Relaxed structures: WTeSe on WSeS

In the stack, the two sheets are strained by up to about 3% to share a cell.

The stack (S13Se25Te12W25), relaxed in r2SCAN+rVV10:
75
Lattice="11.7611 0 0 -5.8805 10.1854 0 0 0 24.1499" pbc="T T F"
Se 6.785 0.261 7.009
Se 3.619 1.045 7.009
Se 0.452 1.828 7.008
Se 9.047 2.612 7.009
Se 5.881 3.395 7.009
Se 2.714 4.179 7.008
Se -0.452 4.963 7.007
Se 8.143 5.746 7.009
Se 4.976 6.529 7.009
Se 1.809 7.313 7.008
Se -1.357 8.096 7.008
Se -4.523 8.88 7.009
Se 4.071 9.663 7.009
W 0 0 8.701
W 8.594 0.783 8.701
W 5.428 1.568 8.701
W 2.263 2.351 8.7
W -0.904 3.133 8.699
W 7.69 3.917 8.701
W 4.525 4.701 8.7
W 1.357 5.485 8.698
W -1.809 6.267 8.699
W 6.785 7.051 8.702
W 3.619 7.836 8.7
W 0.451 8.618 8.699
W -2.715 9.402 8.701
S 6.782 0.261 10.224
S 3.621 1.045 10.224
S 0.456 1.829 10.222
S 9.048 2.611 10.224
S 5.882 3.396 10.227
S 2.716 4.183 10.218
S -0.451 4.959 10.214
S 8.143 5.742 10.223
S 4.974 6.531 10.223
S 1.807 7.315 10.216
S -1.36 8.094 10.219
S -4.523 8.879 10.225
S 4.069 9.664 10.225
Se 2.27 0.171 13.667
Se 8.152 0.171 13.668
Se -0.674 1.868 13.669
Se 5.211 1.867 13.666
Se 2.268 3.562 13.672
Se 8.148 3.566 13.667
Se -0.672 5.265 13.676
Se 5.211 5.259 13.668
Se -3.61 6.963 13.669
Se 2.273 6.958 13.674
Se -0.667 8.661 13.671
Se 5.211 8.657 13.666
W 0.31 0.17 15.291
W 6.191 0.171 15.293
W 3.25 1.866 15.293
W 9.13 1.868 15.293
W 0.309 3.565 15.294
W 6.19 3.565 15.293
W -2.632 5.263 15.293
W 3.25 5.261 15.293
W 0.31 6.961 15.294
W 6.19 6.96 15.292
W -2.63 8.658 15.292
W 3.251 8.658 15.293
Te 2.27 0.17 17.159
Te 8.151 0.17 17.16
Te -0.67 1.868 17.159
Te 5.21 1.867 17.159
Te 2.27 3.565 17.16
Te 8.151 3.565 17.16
Te -0.67 5.263 17.16
Te 5.21 5.263 17.16
Te -3.61 6.96 17.159
Te 2.27 6.96 17.16
Te -0.67 8.657 17.16
Te 5.211 8.658 17.159
